Relaxed structures: Cmcm SrSn(010) on Fm-3m Co(111)

1 cell of SrSn(010) on 4 of Co(111), with [001] along [1-21]; the film is strained by −2.3% and −4.7% in the plane and +1.8% along its normal. The learned potential PET-MAD placed the film on the substrate, for up to three pairs of terminations. DFT then relaxed up to 6 Å on each side of the interface, with the rest of the substrate held and the rest of the film rigid, and the same atoms of each slab alone.

The interface (24 Co, 4 Sn and 4 Sr atoms), relaxed in r2SCAN+rVV10:
32
Lattice="0 4.2894 0 -4.953 0 0 0 0 35.84" pbc="T T F"
Co -3.715 0.715 7.134
Co -1.238 0.715 7.134
Co -2.477 2.86 7.134
Co 0 2.86 7.134
Co -2.477 1.43 9.156
Co 0 1.43 9.156
Co -3.715 3.575 9.156
Co -1.238 3.575 9.156
Co -2.477 0 11.178
Co 0 0 11.178
Co -3.715 2.145 11.178
Co -1.238 2.145 11.178
Co -3.719 0.691 13.202
Co -1.237 0.692 13.202
Co -2.478 2.841 13.182
Co -0.002 2.827 13.185
Co -2.48 1.403 15.201
Co -3.741 3.509 15.204
Co -1.219 3.509 15.203
Co -0.004 1.369 15.274
Co -2.481 4.208 17.028
Co -3.709 2.039 17.276
Co -1.259 2.039 17.276
Co -0.005 4.179 17.27
Sn -0.02 1.638 19.746
Sr -2.498 3.802 19.694
Sn -0.027 3.717 21.966
Sr -2.505 1.562 22.773
Sr -0.033 3.634 25.452
Sn -2.512 1.49 26.203
Sn -2.508 3.634 28.173
Sr -0.029 1.489 28.746

The strained slab of Cmcm SrSn(010) alone (4 Sn and 4 Sr atoms), relaxed in r2SCAN+rVV10:
8
Lattice="0 4.2894 0 -4.953 0 0 0 0 22.4" pbc="T T F"
Sr -2.511 3.565 6.487
Sn -0.034 1.42 7.11
Sn -0.036 3.565 9.079
Sr -2.512 1.42 9.843
Sr -0.037 3.559 12.554
Sn -2.516 1.415 13.304
Sn -2.512 3.559 15.275
Sr -0.033 1.414 15.848
